Relaxed crystal structures

Fe7Ni2Al (P4/mmm), relaxed in r2SCAN:
{"group": "P4/mmm", "cell": {"a": 2.852, "c": 14.338}, "sites": [["Al", "1a", 0, 0, 0], ["Ni", "2h", 0.5, 0.5, 0.1006], ["Fe", "2g", 0, 0, 0.1999], ["Fe", "2h", 0.5, 0.5, 0.2998], ["Fe", "2g", 0, 0, 0.3991], ["Fe", "1d", 0.5, 0.5, 0.5]]}

Fe7AlN2 (Fm-3m), relaxed in r2SCAN:
{"group": "Fm-3m", "cell": {"a": 7.584}, "sites": [["Al", "4a", 0, 0, 0], ["Fe", "4b", 0.5, 0.5, 0.5], ["N", "8c", 0.25, 0.25, 0.25], ["Fe", "24d", 0, 0.25, 0.25]]}

Fe5AlH4 (P-3m1), relaxed in r2SCAN:
{"group": "P-3m1", "cell": {"a": 2.67, "c": 12.979}, "sites": [["Al", "1a", 0, 0, 0], ["Fe", "2d", "1/3", "2/3", 0.1601], ["Fe", "2d", "2/3", "1/3", 0.3324], ["Fe", "1b", 0, 0, 0.5], ["H", "2c", 0, 0, 0.2457], ["H", "2d", "1/3", "2/3", 0.416]]}

Fe6AlSn (P-6m2), relaxed in r2SCAN:
{"group": "P-6m2", "cell": {"a": 5.324, "c": 4.292}, "sites": [["Sn", "1a", 0, 0, 0], ["Al", "1d", "1/3", "2/3", 0.5], ["Fe", "3j", 0.5081, 0.4919, 0], ["Fe", "3k", 0.8193, 0.1807, 0.5]]}

Fe6Ni2Al (R-3), relaxed in r2SCAN:
{"group": "R-3", "cell": {"a": 7.013, "c": 7.379}, "sites": [["Al", "3a", 0, 0, 0], ["Ni", "6c", 0, 0, 0.3324], ["Fe", "18f", 0.3401, 0.0013, 0.1149]]}

Fe6Cu2Al (R-3), relaxed in r2SCAN:
{"group": "R-3", "cell": {"a": 7.076, "c": 7.357}, "sites": [["Al", "3a", 0, 0, 0], ["Cu", "6c", 0, 0, 0.3336], ["Fe", "18f", 0.3354, -0.0004, 0.1182]]}

Fe6Co2Al (R-3), relaxed in r2SCAN:
{"group": "R-3", "cell": {"a": 7.001, "c": 7.424}, "sites": [["Al", "3a", 0, 0, 0], ["Co", "6c", 0, 0, 0.3386], ["Fe", "18f", 0.3452, 0.006, 0.1119]]}

Fe6Co2Al (P-3m1), relaxed in r2SCAN:
{"group": "P-3m1", "cell": {"a": 4.026, "c": 7.419}, "sites": [["Al", "1a", 0, 0, 0], ["Co", "2d", "1/3", "2/3", 0.1186], ["Fe", "2d", "2/3", "1/3", 0.2152], ["Fe", "2c", 0, 0, 0.3406], ["Fe", "2d", "1/3", "2/3", 0.4443]]}

Fe7CoAlSn (R3m), relaxed in r2SCAN:
{"group": "R3m", "cell": {"a": 4.134, "c": 25.55}, "sites": [["Al", "3a", 0, 0, 0], ["Fe", "3a", 0, 0, 0.0952], ["Fe", "3a", 0, 0, 0.1981], ["Fe", "3a", 0, 0, 0.2943], ["Fe", "3a", 0, 0, 0.3955], ["Fe", "3a", 0, 0, 0.506], ["Fe", "3a", 0, 0, 0.6015], ["Co", "3a", 0, 0, 0.6951], ["Sn", "3a", 0, 0, 0.7966], ["Fe", "3a", 0, 0, 0.9013]]}
